Relaxed structures from a DFT study of Al substituting for Si at the coincidence interface of B20 CoSi(001) with O-terminated α-quartz SiO2(0001)

They can include metastable forms and reference structures, such as a clean host or a free molecule. Learned potentials proposed many of the starting structures, and made any amorphous part.

A periodic cell (AlCo81O84Si115, net moment 24 μB), relaxed in r2SCAN with the first 53 atoms held:
281
Lattice="8.7644 0 0 -4.3822 17.5288 0 0.4487 0.4788 22.386" pbc="T T T"
Si 4.961 2.106 0.055
Si 5.24 7.024 0.192
Co 1.742 8.999 0.379
Si 0.798 11.449 0.407
Si 0.875 2.585 0.453
Si -3.545 15.672 0.505
Si 0.904 15.664 0.513
Co 1.72 0.313 0.612
Co 6.08 4.742 0.554
Co 1.71 4.808 0.555
Si 0.775 6.864 0.585
Co 6.117 9.206 0.722
Co 1.696 13.531 0.729
Co 6.09 0.322 0.773
Co -2.66 13.545 0.801
Si -0.496 4.602 1.247
Si 8.269 0.207 1.279
Si -0.508 8.976 1.32
Si 3.877 13.313 1.329
Si 3.868 0.141 1.441
Co 3.057 2.437 1.383
Si 3.843 4.599 1.356
Co -1.408 6.84 1.446
Co 3.075 6.915 1.446
Si 3.875 9.056 1.356
Co -1.292 11.284 1.366
Si -0.504 13.457 1.439
Co 7.423 2.461 1.516
Co 2.893 11.208 1.535
Co -1.381 15.606 1.588
Co 3.031 15.618 1.562
Si 5.923 9.866 20.24
Si 1.779 1.91 20.289
Si 1.935 6.838 20.293
Si 1.665 12.05 20.29
Si -2.712 14.77 20.303
Si 1.408 17.558 20.334
Si 5.902 5.007 20.362
O 5.599 11.293 20.96
O 2.257 5.487 21.055
O 2.32 0.68 21.152
O 5.605 1.396 21.216
O 0.958 2.953 21.24
O -2.026 13.551 21.185
O 5.63 6.295 21.336
O 5.339 15.816 21.296
O 1.158 16.252 21.252
O 1.503 8 21.426
O 6.083 8.739 21.401
O 1.635 10.843 21.438
O 1.351 13.187 21.415
O 6.093 3.86 21.544
Si -2.283 12.115 22.076
Co 0.812 1.56 2.7
Si 1.702 3.8 2.694
Si 6.032 3.771 2.683
Co 0.807 5.926 2.729
Co 5.17 5.913 2.717
Si 6.026 8.146 2.746
Si 1.687 8.171 2.708
Co 0.771 10.273 2.669
Co 5.182 1.571 2.757
Co 5.174 10.331 2.795
Si -2.741 12.508 2.774
Si 1.659 12.557 2.797
Co 5.147 14.703 2.797
Si -2.72 16.946 2.779
Si 1.682 16.929 2.802
Co 0.788 14.708 2.851
Si -1.339 5.957 3.535
Si -1.367 10.342 3.537
Si 3.039 1.594 3.561
Si 7.434 1.593 3.571
Co -0.422 3.711 3.642
Co 3.931 3.711 3.623
Si 3.041 5.967 3.553
Co -0.438 8.105 3.635
Co 3.927 8.098 3.647
Si 3.032 10.339 3.586
Si -1.362 14.728 3.64
Si 3.037 14.729 3.621
Co -0.442 12.461 3.675
Co 3.899 12.477 3.718
Co -0.435 16.88 3.708
Co 3.937 16.884 3.7
Co 1.727 0.29 4.925
Co 6.133 0.282 4.931
Co 1.739 4.633 4.89
Co 6.125 4.623 4.857
Si 0.858 6.766 4.949
Si 5.235 6.758 4.948
Co 1.717 9.041 4.895
Co 6.09 9.01 4.903
Co -2.666 13.402 4.938
Si 0.874 2.408 4.974
Si 5.229 2.407 4.966
Si 0.834 11.149 4.99
Si 5.241 11.161 4.995
Co 1.739 13.417 4.974
Si -3.534 15.554 5.009
Si 0.842 15.563 5.051
Si 8.252 0.225 5.838
Co 7.359 2.465 5.811
Si -0.509 4.604 5.758
Si 3.867 4.575 5.766
Co -1.387 6.815 5.787
Co 2.988 6.819 5.815
Si -0.543 8.975 5.766
Si 3.852 8.95 5.786
Co -1.387 11.202 5.848
Si -0.521 13.344 5.806
Co -1.402 15.64 5.839
Si 3.841 0.209 5.852
Co 3.01 2.423 5.855
Co 2.94 11.229 5.872
Si 3.866 13.363 5.856
Co 2.963 15.656 5.857
Co 0.782 1.537 7.117
Co 5.206 1.488 7.087
Si 1.69 3.74 7.147
Co 0.825 5.896 7.098
Co 5.183 5.884 7.08
Si 6.046 8.125 7.123
Co 0.818 10.229 7.097
Co 5.138 10.266 7.107
Co 5.18 14.707 7.134
Si 6.084 3.727 7.216
Si 1.689 8.114 7.169
Si -2.732 12.515 7.195
Co 0.778 14.665 7.162
Si -2.721 16.926 7.243
Si 1.656 12.479 7.416
Si 1.665 16.917 7.359
Si -1.4 14.633 7.812
Si 7.451 5.984 7.947
Si 7.391 1.537 7.98
Co 3.935 3.712 7.976
Co -0.425 3.778 7.962
Si 3.034 5.94 7.954
Co -0.456 8.089 7.957
Si 2.996 10.279 7.977
Si -1.263 10.392 8.034
Co 3.935 12.409 8.018
Co -0.543 12.558 8.038
Al 2.987 14.656 8.012
Si 3.154 1.579 8.07
Co 3.893 8.062 8.068
Co 3.909 16.933 8.105
Co -0.508 16.803 8.249
Co 6.124 9.051 9.185
Co 1.707 0.417 9.283
Co 1.706 4.628 9.299
Co 6.16 4.717 9.254
Co -2.744 13.411 9.348
Si 5.301 6.813 9.354
Co 1.737 8.925 9.388
Si 0.688 2.421 9.542
Si 0.814 6.803 9.463
Co 0.655 11.113 9.522
Si 5.234 11.118 9.486
Co 1.688 16.049 9.53
Co 5.466 0.878 9.643
Co 1.879 13.348 9.647
Si -2.461 15.735 9.667
Co -0.281 14.549 9.78
Co 7.167 2.678 9.856
Si 4.03 4.724 9.942
Co 4.127 15.262 9.94
Si -0.526 9.086 10.033
Co 2.957 11.072 10.029
Co -1.334 6.975 10.145
Co 3.025 2.504 10.23
Si -0.502 4.722 10.208
Co 2.966 6.693 10.242
Si 4.009 9.042 10.169
Si 3.239 17.7 10.235
Si -1.031 12.383 10.401
Si 4.04 12.986 10.541
Si -0.813 17.651 10.538
Si 1.635 14.776 11.347
Si 5.725 2.189 11.434
Si 1.89 5.127 11.447
Si 1.613 10.029 11.465
O 4.03 8.059 11.588
O 3.814 17.721 11.802
O 0.204 4.955 11.922
O 4.28 2.845 11.994
O 7.102 6.787 12.02
O -1.307 12.091 12.008
O 0.174 14.877 12.139
O -1.112 17.101 12.085
O 4.319 12.85 12.172
O 0.163 9.96 12.284
O 2.638 14.812 12.64
O 2.528 4.563 12.836
O 2.512 9.713 12.817
O 6.497 1.896 12.859
Si -0.694 5.99 12.964
Si 7.863 1.036 13.147
Si 3.631 8.591 13.097
Si -0.569 11.155 13.107
Si -0.454 16.028 13.113
Si 3.68 13.777 13.323
Si 3.65 3.523 13.355
O 0.342 1.974 13.608
O 0.464 6.853 13.688
O 4.887 9.26 13.818
O 0.495 12.062 13.908
O 7.362 5.009 14.032
O 3.025 7.398 14
O 4.813 14.677 13.992
O 0.648 16.825 13.964
O 4.788 4.305 14.144
O -1.551 10.414 14.122
O -1.444 15.271 14.124
O 2.918 2.372 14.2
O 2.97 12.844 14.423
O 3.149 17.568 14.372
Si 1.445 2.041 14.805
Si 1.634 7.068 14.776
Si 6.037 9.635 14.875
Si 6.144 4.565 14.988
Si -2.674 14.646 14.954
Si 1.613 12.259 15.058
Si 1.778 17.095 15.082
O 1.512 0.597 15.498
O -2.402 13.136 15.485
O 1.836 5.729 15.637
O 6.566 8.271 15.568
O 6.545 3.2 15.739
O 1.226 8.3 15.732
O 1.966 10.845 15.738
O 1.096 3.196 15.879
O 2.104 15.721 15.854
O 5.833 5.75 16.036
O 5.492 10.654 16.006
O 5.636 0.725 16.085
O 1.056 13.305 16.163
O -3.001 15.56 16.231
Si 1.48 9.605 16.641
Si 5.862 12.1 16.634
Si 1.422 4.564 16.677
Si 6.099 7.199 16.69
Si -3.025 17.091 16.726
Si 5.991 2.126 16.819
Si 1.477 14.679 16.916
O 4.709 7.704 17.337
O 4.502 12.622 17.328
O 0.094 10.009 17.363
O 4.668 2.726 17.511
O 0.071 4.967 17.466
O 0.156 15.341 17.55
O 4.329 17.3 17.486
O 2.67 4.416 17.686
O 2.623 9.304 17.732
O -1.706 11.936 17.72
O -1.726 17.283 17.661
O 7.259 7.07 17.808
O 7.161 1.896 17.902
O 2.603 14.354 18.031
Si 3.81 8.474 18.43
Si -0.637 10.958 18.441
Si 3.769 3.594 18.537
Si -0.679 16.373 18.484
Si 8.152 0.819 18.593
Si -0.54 5.998 18.553
Si 3.774 13.372 18.556
O 0.695 1.559 19.138
O 0.342 17.442 19.132
O 4.733 9.535 19.229
O 0.464 11.851 19.229
O 4.747 4.64 19.321
O 0.665 6.777 19.27
O 4.906 14.19 19.339
O 3.202 7.413 19.464
O -1.425 10.001 19.481
O 3.058 12.268 19.519
O -1.501 15.44 19.502
O 3.047 2.636 19.584
O 7.313 5.18 19.615
O 2.913 17.571 19.725

A slab (AlCo81O84Si115, net moment 17.2 μB), relaxed in r2SCAN with the first 53 atoms held:
281
Lattice="8.7644 0 0 -4.3822 17.5288 0 0 0 35.24" pbc="T T F"
Si 1.779 1.91 15.223
Si 1.935 6.838 15.227
Si 5.923 9.866 15.174
Si 1.665 12.05 15.224
Si -2.712 14.77 15.237
Si 5.79 0.029 15.268
Si 5.902 5.007 15.296
O 5.599 11.293 15.894
O 2.257 5.487 15.989
O 2.32 0.68 16.086
O -2.026 13.551 16.119
O 5.605 1.396 16.151
O 0.958 2.953 16.174
O -3.425 15.816 16.23
O 1.158 16.252 16.186
O 5.63 6.295 16.271
O 6.083 8.739 16.335
O 1.351 13.187 16.349
O 1.503 8 16.36
O 1.635 10.843 16.373
O 6.093 3.86 16.478
Si -2.283 12.115 17.011
Si 5.41 2.585 17.376
Si 5.689 7.503 17.513
Co 2.191 9.478 17.699
Si 1.246 11.928 17.727
Si 1.324 3.064 17.773
Si 1.353 16.142 17.834
Si -3.097 16.15 17.826
Co 2.169 0.791 17.932
Co 6.529 5.221 17.875
Co 2.159 5.287 17.875
Si 1.224 7.343 17.906
Co -2.199 9.685 18.043
Co 2.145 14.01 18.05
Co 6.538 0.801 18.093
Co -2.212 14.024 18.121
Si -0.047 0.686 18.599
Si -0.047 5.081 18.567
Si -0.059 9.455 18.641
Si 4.325 13.792 18.649
Co 3.506 2.916 18.703
Si 4.292 5.077 18.677
Si 4.324 9.534 18.676
Co -0.844 11.763 18.687
Si 4.316 0.619 18.761
Co 7.871 2.94 18.836
Co -0.959 7.318 18.767
Co 3.523 7.393 18.766
Si -0.055 13.936 18.759
Co 3.342 11.687 18.855
Co -0.933 16.084 18.909
Co 3.48 16.097 18.883
O 3.846 3.495 6.538
O -0.756 5.772 6.503
O 3.69 8.12 6.611
O -0.443 11.123 6.561
O -0.39 16.181 6.61
O 7.131 1.286 6.724
O 3.472 12.957 6.707
O 6.385 2.271 7.754
O 1.079 4.445 7.759
O 1.139 9.523 7.785
O 2.352 15.029 7.893
O 2.38 5.025 8.033
Si -0.189 5.532 7.995
O 1.037 14.419 8.024
Si 3.525 3.783 8.101
Si 3.524 8.79 8.07
O 2.446 10.086 8.075
Si -0.081 10.65 8.059
Si 3.441 13.762 8.104
Si -0.117 15.64 8.101
Si 7.637 1.364 8.262
O 4.828 14.461 8.54
O 0.286 1.996 8.621
O 4.853 9.468 8.68
O 0.423 6.811 8.761
O -1.327 9.938 8.79
O -1.363 14.915 8.825
O 2.883 2.53 8.907
O 4.749 4.415 8.941
O 7.405 4.909 8.922
O 2.999 7.633 9.074
O 0.455 11.795 9.059
O 0.415 16.819 9.074
O 7.342 0.171 9.294
O 2.976 12.816 9.33
Si 6.135 9.561 9.647
Si -2.731 14.597 9.6
Si 1.501 2.198 9.671
Si 6.109 4.525 9.797
Si 1.61 7.197 9.774
Si 1.656 12.222 10.036
Si 1.653 17.113 10.054
O 6.428 8.15 10.385
O -2.519 13.223 10.432
O 1.64 0.839 10.511
O 6.428 3.107 10.527
O 1.102 8.459 10.647
O 1.168 3.407 10.69
O -3.101 15.755 10.662
O 1.896 5.973 10.788
O 5.815 10.655 10.802
O 2.117 15.767 10.814
O 2.127 10.933 10.895
O 5.865 5.639 10.952
O 5.542 0.689 11.13
O 1.073 13.332 11.069
Si -2.838 12.09 11.517
Si -2.988 17.122 11.492
Si 1.47 4.673 11.628
Si 6.083 7.114 11.562
Si 1.509 9.651 11.633
Si 5.983 2.119 11.73
Si 1.545 14.665 11.841
O 4.732 7.597 12.313
O 4.551 12.428 12.31
O 0.131 10.055 12.369
O 4.404 17.285 12.36
O 4.732 2.752 12.517
O 0.1 4.938 12.452
O -1.697 17.077 12.462
O -1.657 12.01 12.641
O 0.274 15.275 12.615
O 7.241 1.907 12.73
O 2.69 4.415 12.65
O -1.484 7.052 12.667
O 2.617 9.185 12.705
O 2.723 14.294 12.89
Si 8.18 0.799 13.449
Si 3.839 8.402 13.373
Si -0.638 11.013 13.386
Si -0.65 16.325 13.413
Si 3.778 3.598 13.492
Si -0.538 6.01 13.468
Si 3.832 13.284 13.465
O 0.701 1.519 14.086
O 0.283 17.454 14.11
O 0.655 6.791 14.221
O 4.749 9.493 14.164
O 0.44 11.906 14.206
O 4.72 4.654 14.304
O 4.942 14.137 14.266
O -1.428 10.051 14.431
O 3.054 2.634 14.543
O 3.242 7.378 14.458
O 3.066 12.247 14.476
O -1.493 15.45 14.475
O 7.266 0.055 14.584
O 7.304 5.211 14.551
Co 1.252 2.035 20.021
Si 6.476 4.249 20.006
Si 2.147 4.278 20.016
Co 5.619 6.395 20.033
Si 2.138 8.65 20.031
Co 1.222 10.751 19.996
Co 5.621 2.051 20.084
Co 1.255 6.406 20.055
Si 6.481 8.628 20.07
Co 5.624 10.806 20.121
Si -2.288 12.989 20.099
Si 2.109 13.035 20.117
Co -3.169 15.179 20.121
Si -2.28 17.413 20.115
Si 2.13 17.413 20.124
Co 1.238 15.189 20.169
Si 3.477 2.074 20.882
Si 7.875 2.07 20.899
Co 4.374 4.194 20.946
Si -0.892 6.44 20.859
Si 3.492 6.449 20.876
Si -0.913 10.831 20.865
Si 3.488 10.825 20.918
Si 3.488 15.204 20.948
Co 0.023 4.189 20.965
Co 0.01 8.587 20.97
Co 4.385 8.583 20.98
Co 0.008 12.945 21.002
Co 4.361 12.949 21.039
Si -0.917 15.202 20.968
Co 0.011 17.352 21.039
Co 4.374 17.356 21.028
Co 2.163 0.759 22.247
Co 2.179 5.115 22.215
Co 6.566 5.113 22.18
Co -2.207 9.499 22.229
Co 2.18 9.524 22.218
Co 6.571 0.762 22.266
Si 1.31 2.882 22.297
Si 5.669 2.892 22.286
Si 5.695 7.25 22.276
Si 1.312 7.251 22.269
Si 1.288 11.634 22.323
Si 5.701 11.643 22.343
Co -2.222 13.878 22.273
Co 2.19 13.882 22.282
Si -3.095 16.022 22.339
Si 1.295 16.031 22.368
Co 7.792 2.952 23.149
Si -0.072 5.085 23.084
Si 4.312 5.068 23.09
Co -0.938 7.312 23.126
Co 3.453 7.301 23.132
Si -0.087 9.47 23.106
Si 4.33 9.451 23.128
Si -0.082 13.841 23.135
Si -0.072 0.695 23.158
Si 4.27 0.694 23.167
Co 3.437 2.931 23.166
Co -0.934 11.685 23.191
Co 3.418 11.702 23.199
Si 4.321 13.832 23.178
Co -0.973 16.107 23.178
Co 3.42 16.081 23.207
Co 5.602 2.013 24.405
Co 1.252 6.376 24.403
Co 5.636 6.371 24.409
Si 2.164 8.61 24.444
Co 1.277 10.724 24.437
Co 1.234 2.016 24.451
Si 2.123 4.236 24.493
Si 6.509 4.26 24.521
Si 6.526 8.613 24.503
Co 5.646 10.755 24.472
Co 1.287 15.132 24.467
Co -3.162 15.164 24.485
Si -2.252 12.993 24.596
Si 2.132 12.964 24.634
Si -2.289 17.385 24.607
Si 2.097 17.39 24.595
Si -0.931 15.169 25.201
Si 3.473 2.076 25.34
Si 7.872 2.111 25.297
Co -0.007 4.236 25.326
Co 4.378 4.218 25.338
Si 3.529 6.436 25.311
Si -0.869 6.454 25.307
Co 4.403 8.538 25.338
Co 0.011 8.59 25.291
Co -0.044 13.042 25.328
Si -0.815 10.844 25.437
Si 3.539 10.835 25.384
Co 4.392 12.961 25.406
Si 3.515 15.12 25.407
Co -0.034 17.358 25.449
Co 4.307 17.388 25.362
Co 6.474 1.005 26.63
Co 2.177 5.151 26.577
Co 6.561 5.192 26.61
Si 1.32 7.328 26.616
Co -2.151 9.416 26.618
Co 2.247 9.438 26.554
Co 2.134 0.806 26.695
Co 2.144 13.727 26.837
Co -2.211 14.021 26.774
Co 2.195 16.288 26.785
Si 1.249 2.964 26.888
Co 1.104 11.491 26.864
Si 5.624 3.082 27.014
Si 5.667 7.27 26.951
Al 5.837 11.616 27.038
Co 0.213 15.175 27.099
Co -3.936 16.048 27.333
Si -0.129 0.853 27.443
Co 7.835 3.012 27.448
Si -1.645 16.306 27.394
Si 4.359 0.887 27.502
Co 3.43 3.015 27.474
Si 4.305 5.164 27.529
Co -0.817 7.322 27.496
Co 3.42 7.301 27.487
Si 4.397 9.44 27.517
Si -0.036 9.469 27.536
Co 3.426 11.577 27.518
Si -0.066 5.082 27.583
Si -0.321 13.045 27.612
Si 4.416 13.648 27.62
Si 2.87 15.214 28.602
Si 1.585 6.369 28.744
Si 1.943 10.361 28.748

A slab (AlCo81O84Si115, net moment 16 μB), relaxed in r2SCAN with the first 53 atoms held:
281
Lattice="8.7644 0 0 -4.3822 17.5288 0 0 0 35.24" pbc="T T F"
Si 1.779 1.91 15.223
Si 1.935 6.838 15.227
Si 5.923 9.866 15.174
Si 1.665 12.05 15.224
Si -2.712 14.77 15.237
Si 5.79 0.029 15.268
Si 5.902 5.007 15.296
O 5.599 11.293 15.894
O 2.257 5.487 15.989
O 2.32 0.68 16.086
O -2.026 13.551 16.119
O 5.605 1.396 16.151
O 0.958 2.953 16.174
O -3.425 15.816 16.23
O 1.158 16.252 16.186
O 5.63 6.295 16.271
O 6.083 8.739 16.335
O 1.351 13.187 16.349
O 1.503 8 16.36
O 1.635 10.843 16.373
O 6.093 3.86 16.478
Si -2.283 12.115 17.011
Si 5.41 2.585 17.376
Si 5.689 7.503 17.513
Co 2.191 9.478 17.699
Si 1.246 11.928 17.727
Si 1.324 3.064 17.773
Si 1.353 16.142 17.834
Si -3.097 16.15 17.826
Co 2.169 0.791 17.932
Co 6.529 5.221 17.875
Co 2.159 5.287 17.875
Si 1.224 7.343 17.906
Co -2.199 9.685 18.043
Co 2.145 14.01 18.05
Co 6.538 0.801 18.093
Co -2.212 14.024 18.121
Si -0.047 0.686 18.599
Si -0.047 5.081 18.567
Si -0.059 9.455 18.641
Si 4.325 13.792 18.649
Co 3.506 2.916 18.703
Si 4.292 5.077 18.677
Si 4.324 9.534 18.676
Co -0.844 11.763 18.687
Si 4.316 0.619 18.761
Co 7.871 2.94 18.836
Co -0.959 7.318 18.767
Co 3.523 7.393 18.766
Si -0.055 13.936 18.759
Co 3.342 11.687 18.855
Co -0.933 16.084 18.909
Co 3.48 16.097 18.883
O 3.842 3.486 6.537
O -0.761 5.77 6.505
O 3.689 8.123 6.612
O -0.451 11.108 6.558
O -0.421 16.071 6.573
O 7.139 1.264 6.731
O 3.516 12.851 6.782
O 6.396 2.262 7.752
O 1.089 4.45 7.75
O 1.149 9.531 7.792
O 1.086 14.441 7.927
O 2.407 15.054 7.931
O 2.389 5.028 8.036
Si -0.182 5.532 7.993
Si 3.532 3.784 8.1
Si 3.532 8.797 8.072
O 2.457 10.095 8.079
Si -0.073 10.657 8.059
Si 3.468 13.757 8.113
Si -0.099 15.623 8.086
Si 7.65 1.362 8.267
O 4.854 14.471 8.534
O 0.301 1.999 8.613
O 4.867 9.467 8.675
O 0.431 6.814 8.755
O -1.313 9.952 8.808
O -1.333 14.918 8.848
O 2.894 2.533 8.915
O 4.76 4.418 8.931
O 7.417 4.907 8.925
O 0.47 11.816 9.039
O 0.451 16.808 9.041
O 3.004 7.64 9.075
O 7.364 0.179 9.313
O 2.986 12.825 9.346
Si -2.713 14.599 9.605
Si 1.508 2.201 9.672
Si 6.143 9.565 9.65
Si 6.116 4.527 9.795
Si 1.614 7.2 9.771
Si 1.66 12.227 10.036
Si 1.664 17.111 10.048
O 6.434 8.154 10.388
O -2.512 13.224 10.435
O 1.641 0.843 10.514
O 6.429 3.108 10.526
O 1.101 8.46 10.646
O 1.169 3.412 10.687
O -3.091 15.757 10.664
O 1.898 5.976 10.787
O 5.81 10.656 10.805
O 2.12 15.773 10.825
O 5.868 5.642 10.948
O 2.118 10.936 10.895
O 5.53 0.69 11.112
O 1.07 13.34 11.063
Si -2.837 12.091 11.519
Si -2.984 17.124 11.494
Si 1.472 4.676 11.626
Si 6.085 7.115 11.561
Si 1.507 9.65 11.633
Si 5.979 2.114 11.723
Si 1.544 14.667 11.844
O 4.733 7.597 12.312
O 4.551 12.432 12.309
O 0.129 10.051 12.371
O 4.408 17.28 12.364
O 4.733 2.748 12.516
O 0.103 4.939 12.452
O -1.693 17.082 12.464
O 2.694 4.415 12.647
O -1.658 12.009 12.644
O 0.272 15.273 12.617
O 7.238 1.895 12.72
O -1.484 7.051 12.668
O 2.619 9.187 12.701
O 2.718 14.291 12.894
Si 8.181 0.795 13.448
Si 3.839 8.402 13.372
Si -0.638 11.012 13.387
Si -0.65 16.326 13.415
Si 3.78 3.596 13.49
Si -0.538 6.009 13.469
Si 3.831 13.284 13.467
O 0.699 1.521 14.086
O 0.285 17.455 14.109
O 0.655 6.791 14.223
O 4.75 9.492 14.163
O 0.442 11.906 14.205
O 4.721 4.652 14.303
O 4.941 14.137 14.267
O -1.427 10.051 14.434
O 3.053 2.634 14.54
O 3.241 7.379 14.456
O 3.068 12.245 14.478
O -1.494 15.451 14.475
O 7.267 0.054 14.585
O 7.304 5.21 14.551
Co 1.254 2.034 20.021
Si 6.478 4.247 20.008
Si 2.146 4.279 20.015
Co 1.259 6.413 20.048
Co 5.622 6.395 20.031
Si 2.137 8.65 20.03
Co 1.222 10.751 19.996
Co 5.623 2.048 20.087
Si 6.483 8.629 20.068
Co 5.624 10.806 20.122
Si -2.288 12.989 20.1
Si 2.109 13.036 20.118
Co -3.169 15.179 20.123
Si -2.28 17.412 20.116
Si 2.131 17.412 20.126
Co 1.238 15.188 20.172
Si 3.479 2.071 20.883
Si 7.877 2.069 20.899
Co 4.375 4.191 20.947
Si -0.887 6.439 20.855
Si 3.492 6.447 20.869
Si -0.913 10.832 20.865
Si 3.486 10.826 20.917
Co 0.024 4.187 20.963
Co 0.007 8.592 20.969
Co 4.386 8.583 20.979
Co 0.007 12.945 21.003
Co 4.359 12.95 21.04
Si -0.918 15.202 20.97
Si 3.488 15.205 20.951
Co 0.011 17.351 21.045
Co 4.375 17.355 21.03
Co 2.168 0.756 22.25
Co 2.192 5.117 22.218
Co 6.567 5.115 22.177
Co -2.205 9.503 22.231
Co 2.178 9.522 22.217
Co 6.575 0.759 22.268
Si 1.316 2.88 22.295
Si 5.67 2.886 22.291
Si 1.313 7.253 22.256
Si 5.699 7.252 22.267
Si 1.285 11.631 22.323
Si 5.699 11.644 22.342
Co -2.223 13.878 22.276
Co 2.19 13.882 22.286
Si -3.096 16.021 22.345
Si 1.296 16.031 22.374
Co 7.799 2.952 23.145
Si -0.07 5.085 23.074
Si 4.317 5.06 23.09
Co -0.937 7.321 23.124
Co 3.449 7.304 23.124
Si -0.085 9.466 23.115
Si 4.324 9.456 23.121
Si -0.081 13.838 23.137
Si -0.066 0.694 23.161
Si 4.271 0.687 23.182
Co 3.444 2.915 23.177
Co -0.934 11.679 23.195
Co 3.412 11.703 23.199
Si 4.318 13.83 23.181
Co -0.976 16.098 23.186
Co 3.422 16.082 23.219
Co 5.606 2.01 24.412
Co 1.251 6.378 24.376
Co 5.633 6.383 24.397
Co 1.286 10.709 24.438
Co 1.241 2.013 24.453
Si 2.128 4.228 24.462
Si 6.514 4.263 24.505
Si 2.148 8.586 24.465
Si 6.537 8.628 24.511
Co 5.631 10.76 24.473
Co 1.286 15.131 24.473
Co -3.166 15.156 24.497
Si -2.248 12.993 24.58
Si 2.132 12.958 24.644
Si -2.278 17.388 24.615
Si 2.101 17.395 24.609
Si -0.935 15.156 25.214
Si 7.885 2.137 25.293
Co 4.39 4.212 25.331
Co 0.002 4.255 25.317
Si -0.857 6.459 25.295
Si 3.523 6.455 25.289
Co 0.023 8.575 25.314
Co 4.398 8.551 25.314
Co -0.043 13.04 25.329
Si 3.493 2.082 25.404
Si 3.5 10.802 25.375
Si -0.784 10.858 25.443
Co 4.394 12.939 25.407
Si 3.503 15.119 25.419
Co -0.032 17.337 25.434
Co 4.325 17.382 25.368
Co 2.158 5.182 26.493
Co 6.538 1.025 26.623
Co 6.563 5.189 26.582
Co 2.224 9.384 26.593
Co -2.179 9.523 26.61
Co 2.113 0.812 26.707
Co 2.135 13.727 26.849
Co -2.223 13.926 26.779
Co 2.167 16.305 26.809
Si 1.252 2.972 26.879
Si 1.265 7.274 26.886
Si 5.663 7.309 26.873
Co 1.12 11.474 26.866
Si 5.716 11.611 26.936
Si 5.614 3.045 27.019
Co 0.188 15.195 27.123
Co -3.956 16.026 27.322
Si -0.118 0.875 27.449
Co 7.857 3.071 27.45
Co -0.915 7.355 27.436
Si -1.692 16.284 27.392
Si 4.433 5.2 27.463
Co 3.45 7.256 27.467
Si 4.366 9.416 27.525
Si -0.05 9.471 27.543
Co 3.467 11.555 27.506
Al 4.382 0.792 27.638
Co 3.386 3.165 27.558
Si -0.039 5.181 27.574
Si -0.266 13.051 27.613
Si 4.403 13.633 27.636
Si 2.846 15.214 28.617
Si 2.458 5.478 28.772
Si 1.949 10.367 28.762
